Relaxed structures: Fm-3m Al(111) on Fm-3m ZrB12(110)

11 cells of Al(111) on 2 of ZrB12(110), with [2-31] along [001]; the film is strained by +4.5% and −2.0% in the plane and −0.7% along its normal. The learned potential PET-MAD placed the film on the substrate, for up to three pairs of terminations. DFT then relaxed up to 6 Å on each side of the interface, with the rest of the substrate held and the rest of the film rigid, and the same atoms of each slab alone.

The interface (Al66B96Zr8), relaxed in r2SCAN+rVV10:
170
Lattice="0 7.3882 0 -10.4484 0 0 0 0 35.84" pbc="T T F"
B -9.493 2.855 6.636
B -4.269 2.855 6.636
B -9.492 4.536 6.637
B -4.267 4.536 6.637
B -5.806 2.159 6.692
B -0.582 2.159 6.692
B -5.808 5.229 6.696
B -0.583 5.229 6.696
B -8.259 7.387 6.666
B -3.035 7.387 6.666
B -6.88 0.967 7.081
B -1.656 0.967 7.081
B -6.881 6.423 7.076
B -1.657 6.423 7.076
B -8.663 1.476 7.319
B -3.439 1.476 7.319
B -8.661 5.909 7.325
B -3.436 5.909 7.325
B -5.575 3.694 7.383
B -0.351 3.694 7.383
B -9.474 7.387 8.022
B -4.25 7.387 8.022
B -5.954 7.387 8.202
B -0.729 7.387 8.202
Zr -7.81 3.698 8.438
Zr -2.586 3.698 8.438
B -6.93 1.243 9.032
B -1.706 1.243 9.032
B -6.932 6.145 9.031
B -1.708 6.145 9.031
B -8.691 1.289 9.083
B -3.467 1.289 9.083
B -5.328 3.696 9.097
B -0.104 3.696 9.097
B -8.691 6.097 9.085
B -3.466 6.097 9.085
B -7.851 -0.001 9.937
B -2.626 -0.001 9.937
B -6.112 2.402 9.949
B -0.888 2.402 9.949
B -9.567 2.46 9.925
B -4.343 2.46 9.925
B -9.569 4.931 9.929
B -4.344 4.931 9.929
B -6.115 4.986 9.948
B -0.891 4.986 9.948
Zr -5.224 0 10.821
Zr 0 0 10.821
B -8.676 3.694 10.821
B -6.997 3.694 10.821
B -3.452 3.694 10.821
B -1.772 3.694 10.821
B -7.85 7.387 11.615
B -2.599 7.386 11.619
B -6.132 2.437 11.707
B -4.348 2.44 11.694
B -0.909 2.447 11.724
B -9.575 2.457 11.71
B -9.575 4.923 11.718
B -6.128 4.94 11.715
B -4.347 4.936 11.705
B -0.907 4.935 11.729
B -8.739 1.256 12.505
B -6.974 1.256 12.51
B -3.506 1.25 12.499
B -1.743 1.258 12.531
B -8.739 6.128 12.508
B -6.973 6.131 12.502
B -3.507 6.135 12.501
B -1.742 6.127 12.533
B -5.233 3.675 12.594
B -0.026 3.686 12.64
B -6.087 0.003 13.334
B -4.391 0.003 13.333
B -9.615 0.002 13.356
B -0.852 0.005 13.363
Zr -7.801 3.659 13.405
Zr -2.645 3.655 13.386
B -8.73 1.231 14.302
B -6.965 1.239 14.299
B -3.498 1.224 14.303
B -1.732 1.221 14.33
B -5.223 3.66 14.268
B -0.02 3.685 14.34
B -6.965 6.147 14.274
B -8.736 6.155 14.296
B -3.501 6.166 14.292
B -1.727 6.17 14.322
B -6.089 4.972 15.111
B -4.378 4.99 15.13
B -9.58 2.39 15.231
B -6.105 2.402 15.208
B -4.358 2.387 15.214
B -0.874 2.383 15.247
B -9.6 5.013 15.207
B -0.851 5.024 15.209
B -7.836 7.367 15.183
B -2.621 7.371 15.23
Zr -5.242 0.023 15.605
Zr -0.002 0.035 15.685
B -3.471 3.734 15.941
B -8.724 3.73 15.984
B -6.98 3.74 15.995
B -1.732 3.738 15.969
Al -5.279 4.656 17.146
Al -10.447 4.903 17.335
Al -7.866 7.135 17.345
Al -9.128 2.099 17.498
Al -3.945 2.157 17.541
Al -2.498 7.257 17.458
Al -6.496 2.095 17.565
Al -1.219 2.256 17.597
Al -7.839 4.511 17.923
Al -2.717 4.641 17.865
Al -5.16 6.99 18.261
Al -4.415 3.773 19.919
Al -0.643 7.089 19.891
Al -8.229 0.349 19.992
Al -2.563 1.722 19.998
Al -10.174 2.318 20.023
Al -7.361 3.023 20.062
Al -1.515 4.347 20.116
Al -9.269 5.074 20.059
Al -6.406 5.647 20.114
Al -3.387 6.423 20.096
Al -5.385 1.189 20.192
Al -3.805 0.642 22.338
Al -0.956 1.313 22.338
Al -8.555 1.985 22.338
Al -5.705 2.657 22.338
Al -2.856 3.328 22.338
Al -0.006 4 22.338
Al -7.605 4.672 22.338
Al -4.755 5.343 22.338
Al -1.906 6.015 22.338
Al -9.505 6.687 22.338
Al -6.655 7.358 22.338
Al -2.222 0.194 24.62
Al -9.821 0.866 24.62
Al -6.971 1.537 24.62
Al -4.122 2.209 24.62
Al -1.272 2.881 24.62
Al -8.871 3.552 24.62
Al -6.022 4.224 24.62
Al -3.172 4.896 24.62
Al -0.322 5.567 24.62
Al -7.921 6.239 24.62
Al -5.072 6.91 24.62
Al -8.221 0.452 26.893
Al -5.372 1.124 26.893
Al -2.522 1.795 26.893
Al -10.121 2.467 26.893
Al -7.271 3.139 26.893
Al -4.422 3.81 26.893
Al -1.572 4.482 26.893
Al -9.171 5.154 26.893
Al -6.321 5.825 26.893
Al -3.472 6.497 26.893
Al -0.622 7.169 26.893
Al -6.629 0.017 29.196
Al -3.779 0.689 29.196
Al -0.93 1.36 29.196
Al -8.529 2.032 29.196
Al -5.679 2.704 29.196
Al -2.829 3.375 29.196
Al -10.428 4.047 29.196
Al -7.579 4.719 29.196
Al -4.729 5.39 29.196
Al -1.88 6.062 29.196
Al -9.479 6.734 29.196

The strained slab of Fm-3m Al(111) alone (Al66), relaxed in r2SCAN+rVV10:
66
Lattice="0 7.3882 0 -10.4484 0 0 0 0 25.6" pbc="T T F"
Al -2.213 0.057 7.084
Al -9.811 0.726 7.085
Al -6.963 1.397 7.084
Al -4.114 2.072 7.082
Al -1.261 2.741 7.086
Al -8.863 3.412 7.084
Al -6.01 4.083 7.084
Al -3.158 4.758 7.083
Al -0.313 5.427 7.084
Al -7.913 6.098 7.085
Al -5.062 6.772 7.084
Al -8.211 0.297 9.388
Al -5.362 0.969 9.386
Al -2.512 1.641 9.386
Al -10.111 2.312 9.388
Al -7.262 2.984 9.387
Al -4.41 3.656 9.386
Al -1.562 4.327 9.387
Al -9.161 4.999 9.386
Al -6.311 5.67 9.388
Al -3.462 6.343 9.387
Al -0.612 7.015 9.387
Al -3.767 0.561 11.659
Al -0.917 1.233 11.659
Al -8.516 1.905 11.659
Al -5.667 2.576 11.659
Al -2.817 3.248 11.659
Al -10.416 3.92 11.659
Al -7.566 4.591 11.659
Al -4.717 5.263 11.659
Al -1.867 5.935 11.659
Al -9.466 6.606 11.659
Al -6.617 7.278 11.659
Al -2.184 0.114 13.941
Al -9.783 0.785 13.941
Al -6.933 1.457 13.941
Al -4.084 2.129 13.941
Al -1.234 2.8 13.941
Al -8.833 3.472 13.941
Al -5.983 4.144 13.941
Al -3.134 4.815 13.941
Al -0.284 5.487 13.941
Al -7.883 6.159 13.941
Al -5.033 6.83 13.941
Al -8.183 0.372 16.215
Al -5.333 1.043 16.215
Al -2.484 1.715 16.215
Al -10.083 2.387 16.215
Al -7.233 3.058 16.215
Al -4.383 3.73 16.215
Al -1.534 4.402 16.215
Al -9.133 5.073 16.215
Al -6.283 5.745 16.215
Al -3.434 6.417 16.215
Al -0.584 7.088 16.215
Al -3.741 0.608 18.517
Al -0.891 1.28 18.517
Al -8.49 1.952 18.517
Al -5.641 2.623 18.517
Al -2.791 3.295 18.517
Al -10.39 3.967 18.517
Al -7.54 4.638 18.517
Al -4.691 5.31 18.517
Al -1.841 5.982 18.517
Al -9.44 6.653 18.517
Al -6.591 7.325 18.517

The interface (Al66B96Zr8), relaxed in r2SCAN+rVV10:
170
Lattice="0 7.3882 0 -10.4484 0 0 0 0 35.84" pbc="T T F"
B -7.223 3.687 6.722
B -1.998 3.687 6.722
B -8.867 3.691 6.814
B -3.642 3.691 6.814
Zr -5.438 7.382 6.786
Zr -0.214 7.382 6.786
B -9.747 2.266 7.15
B -4.523 2.266 7.15
B -6.177 2.465 7.219
B -0.953 2.465 7.219
B -6.179 4.912 7.237
B -0.955 4.912 7.237
B -9.746 5.113 7.155
B -4.522 5.113 7.155
B -7.683 0 7.312
B -2.458 0 7.312
B -8.845 1.055 8.018
B -3.62 1.055 8.018
B -8.843 6.328 8.022
B -3.619 6.328 8.022
B -10.222 3.69 8.082
B -4.998 3.69 8.082
B -7.064 1.338 8.185
B -1.84 1.338 8.185
B -7.061 6.052 8.189
B -1.837 6.052 8.189
B -9.698 0.001 9.107
B -6.177 0.001 9.065
B -4.474 0.001 9.107
B -0.952 0.001 9.065
Zr -7.777 3.704 9.265
Zr -2.553 3.704 9.265
B -10.39 3.694 9.808
B -5.166 3.694 9.808
B -8.738 1.268 9.868
B -6.986 1.288 9.941
B -3.514 1.268 9.868
B -1.761 1.288 9.941
B -8.736 6.122 9.869
B -6.984 6.105 9.946
B -3.512 6.122 9.869
B -1.76 6.105 9.946
B -9.559 2.446 10.741
B -4.335 2.446 10.741
B -6.102 2.469 10.743
B -0.878 2.469 10.743
B -9.558 4.944 10.742
B -6.101 4.921 10.744
B -4.334 4.944 10.742
B -0.877 4.921 10.744
B -7.863 0.002 10.79
B -2.639 0.002 10.79
Zr -10.447 7.385 11.484
Zr -5.292 7.385 11.522
B -3.436 3.699 11.646
B -8.686 3.687 11.676
B -6.988 3.692 11.662
B -1.737 3.704 11.694
B -2.747 0.029 12.521
B -9.551 2.364 12.479
B -0.851 2.366 12.474
B -9.564 5.016 12.468
B -0.863 5.036 12.486
B -7.783 7.371 12.495
B -6.075 2.46 12.572
B -4.273 2.488 12.62
B -6.134 4.907 12.623
B -4.33 4.919 12.577
B -10.437 3.694 13.244
B -1.611 1.107 13.312
B -8.809 6.254 13.319
B -1.643 6.295 13.339
B -8.773 1.142 13.361
B -6.981 1.27 13.382
B -3.421 6.087 13.428
B -7.069 6.047 13.524
B -3.333 1.377 13.567
B -5.209 3.69 13.554
Zr -7.902 3.609 14.012
Zr -2.518 3.79 14.02
B -6.048 0.006 14.12
B -4.351 7.383 14.096
B -0.851 0.042 14.595
B -9.568 7.355 14.601
B -10.44 3.697 14.869
B -1.908 1.48 15.014
B -8.529 5.919 15.016
B -8.709 1.385 15.11
B -1.728 6.019 15.098
B -6.943 1.069 15.203
B -3.488 6.317 15.238
B -3.625 0.998 15.319
B -5.189 3.677 15.298
B -6.805 6.39 15.301
B -9.432 4.635 15.825
B -2.249 0.031 15.944
B -9.579 2.683 15.901
B -1.007 2.778 15.858
B -0.846 4.735 15.885
B -8.187 7.362 15.921
B -6.268 2.399 16.09
B -4.156 4.969 16.108
B -4.599 2.129 16.217
B -5.844 5.223 16.167
Al -7.948 3.097 17.512
Al -2.296 4.314 17.566
Al -5.974 1.081 17.814
Al -3.147 1.639 17.787
Al -5.104 3.722 17.765
Al -4.251 6.325 17.8
Al -8.943 0.306 17.913
Al -0.306 2.27 17.885
Al -9.912 5.062 17.881
Al -7.038 5.8 17.863
Al -1.288 7.06 17.882
Al -3.382 3.306 20.021
Al -0.577 3.904 20.047
Al -8.162 4.575 20.019
Al -2.483 5.938 20.029
Al -4.35 0.609 20.079
Al -1.553 1.228 20.108
Al -9.06 1.946 20.06
Al -6.264 2.589 20.052
Al -5.325 5.282 20.075
Al -10.074 6.604 20.148
Al -7.232 7.301 20.092
Al -2.798 0.198 22.335
Al -10.397 0.869 22.335
Al -7.548 1.541 22.335
Al -4.698 2.213 22.335
Al -1.848 2.884 22.335
Al -9.447 3.556 22.335
Al -6.598 4.228 22.335
Al -3.748 4.899 22.335
Al -0.899 5.571 22.335
Al -8.497 6.243 22.335
Al -5.648 6.914 22.335
Al -8.814 0.422 24.616
Al -5.964 1.093 24.616
Al -3.115 1.765 24.616
Al -0.265 2.437 24.616
Al -7.864 3.108 24.616
Al -5.015 3.78 24.616
Al -2.165 4.452 24.616
Al -9.764 5.123 24.616
Al -6.914 5.795 24.616
Al -4.065 6.466 24.616
Al -1.215 7.138 24.616
Al -7.214 0.008 26.89
Al -4.365 0.68 26.89
Al -1.515 1.351 26.89
Al -9.114 2.023 26.89
Al -6.264 2.695 26.89
Al -3.415 3.366 26.89
Al -0.565 4.038 26.89
Al -8.164 4.71 26.89
Al -5.314 5.381 26.89
Al -2.465 6.053 26.89
Al -10.064 6.725 26.89
Al -2.772 0.245 29.193
Al -10.371 0.916 29.193
Al -7.522 1.588 29.193
Al -4.672 2.26 29.193
Al -1.822 2.931 29.193
Al -9.421 3.603 29.193
Al -6.572 4.275 29.193
Al -3.722 4.946 29.193
Al -0.873 5.618 29.193
Al -8.471 6.29 29.193
Al -5.622 6.961 29.193

The interface (Al66B96Zr8), relaxed in r2SCAN+rVV10:
170
Lattice="0 7.3882 0 -10.4484 0 0 0 0 36" pbc="T T F"
B -6.341 2.263 6.572
B -1.117 2.263 6.572
B -6.343 5.123 6.57
B -1.119 5.123 6.57
B -5.67 3.695 6.824
B -0.446 3.695 6.824
B -7.144 0.968 7.126
B -1.92 0.968 7.126
B -7.145 6.417 7.13
B -1.921 6.417 7.13
B -5.874 0 7.91
B -0.65 0 7.91
B -9.378 0.001 8.022
B -4.153 0.001 8.022
Zr -7.708 3.701 8.197
Zr -2.484 3.701 8.197
B -8.497 1.344 8.513
B -3.273 1.344 8.513
B -8.497 6.047 8.515
B -3.273 6.047 8.515
B -5.262 3.696 8.55
B -0.038 3.696 8.55
B -6.834 1.196 8.841
B -1.61 1.196 8.841
B -6.834 6.194 8.845
B -1.61 6.194 8.845
B -9.444 2.566 9.431
B -4.22 2.566 9.431
B -9.446 4.825 9.434
B -4.221 4.825 9.434
B -7.979 0.001 9.593
B -2.754 0.001 9.593
B -5.999 2.428 9.615
B -0.775 2.428 9.615
B -6 4.963 9.616
B -0.775 4.963 9.616
B -8.609 3.695 10.51
B -6.921 3.695 10.501
B -3.385 3.695 10.51
B -1.697 3.695 10.501
Zr -5.33 0.005 10.639
Zr -0.106 0.005 10.639
B -7.888 0 11.284
B -2.664 0 11.284
B -9.557 2.42 11.279
B -4.333 2.42 11.279
B -9.558 4.969 11.279
B -4.334 4.969 11.279
B -6.08 2.434 11.367
B -0.856 2.434 11.367
B -6.081 4.954 11.369
B -0.857 4.954 11.369
B -6.973 1.248 12.132
B -1.733 6.16 12.109
B -3.532 1.224 12.167
B -1.75 1.241 12.165
B -8.748 1.262 12.179
B -10.406 3.695 12.226
B -6.988 6.139 12.175
B -3.497 6.09 12.222
B -8.765 6.163 12.185
B -5.138 3.705 12.253
Zr -2.498 3.627 12.918
Zr -7.893 3.698 12.928
B -4.434 7.344 13.028
B -9.651 0.03 13.084
B -6.127 0.008 13.077
B -0.894 0 13.071
B -1.837 6.058 13.834
B -7.016 1.364 13.878
B -10.416 3.713 13.922
B -3.546 1.123 13.954
B -8.762 1.297 13.985
B -1.77 1.271 13.956
B -5.063 3.723 13.979
B -7.009 6.106 13.963
B -8.768 6.208 14.006
B -3.594 6.165 14.058
B -4.429 2.292 14.743
B -6.231 2.608 14.747
B -0.96 4.923 14.685
B -0.942 2.487 14.804
B -6.243 4.823 14.801
B -9.611 5.011 14.815
B -7.781 0.083 14.894
B -9.59 2.499 14.869
B -2.547 7.325 14.876
B -4.537 5.029 15.085
Zr -5.29 0.071 15.393
Zr -0.036 0.096 15.438
B -3.577 3.605 15.411
B -1.896 3.737 15.66
B -7.101 3.767 15.974
B -8.876 3.855 16.026
B -1.262 5.239 16.381
B -7.346 0.596 16.528
B -6.442 2.161 16.481
B -4.443 2.384 16.47
B -5.778 5.067 16.495
B -9.874 5.307 16.511
B -2.285 6.723 16.481
B -9.844 2.452 16.602
B -1.143 2.466 16.577
B -4.349 4.16 16.816
Al -2.867 1.11 17.56
Al -2.355 3.751 17.945
Al -8.831 6.715 17.925
Al -8.059 1.958 18.043
Al -3.841 5.904 17.956
Al -6.186 7.038 18.112
Al -9.841 4.022 18.218
Al -7.057 4.529 18.202
Al -0.266 1.427 18.28
Al -1.095 6.263 18.258
Al -5.203 2.536 18.384
Al -3.429 2.34 20.342
Al -4.447 7.029 20.338
Al -1.632 0.361 20.427
Al -9.157 0.937 20.413
Al -6.411 1.509 20.443
Al -0.649 3.043 20.417
Al -8.249 3.587 20.433
Al -5.386 4.311 20.39
Al -2.542 5.074 20.368
Al -10.093 5.692 20.426
Al -7.314 6.26 20.42
Al -7.617 0.586 22.672
Al -4.768 1.257 22.672
Al -1.918 1.929 22.672
Al -9.517 2.601 22.672
Al -6.667 3.272 22.672
Al -3.818 3.944 22.672
Al -0.968 4.616 22.672
Al -8.567 5.287 22.672
Al -5.717 5.959 22.672
Al -2.868 6.631 22.672
Al -0.018 7.302 22.672
Al -6.034 0.138 24.954
Al -3.185 0.81 24.954
Al -0.335 1.481 24.954
Al -7.934 2.153 24.954
Al -5.084 2.825 24.954
Al -2.235 3.496 24.954
Al -9.834 4.168 24.954
Al -6.984 4.84 24.954
Al -4.134 5.511 24.954
Al -1.285 6.183 24.954
Al -8.884 6.854 24.954
Al -1.585 0.396 27.228
Al -9.184 1.068 27.228
Al -6.334 1.739 27.228
Al -3.484 2.411 27.228
Al -0.635 3.083 27.228
Al -8.234 3.754 27.228
Al -5.384 4.426 27.228
Al -2.535 5.098 27.228
Al -10.133 5.769 27.228
Al -7.284 6.441 27.228
Al -4.434 7.113 27.228
Al -7.591 0.633 29.531
Al -4.742 1.304 29.531
Al -1.892 1.976 29.531
Al -9.491 2.648 29.531
Al -6.641 3.319 29.531
Al -3.792 3.991 29.531
Al -0.942 4.663 29.531
Al -8.541 5.334 29.531
Al -5.691 6.006 29.531
Al -2.842 6.678 29.531
Al -10.441 7.349 29.531
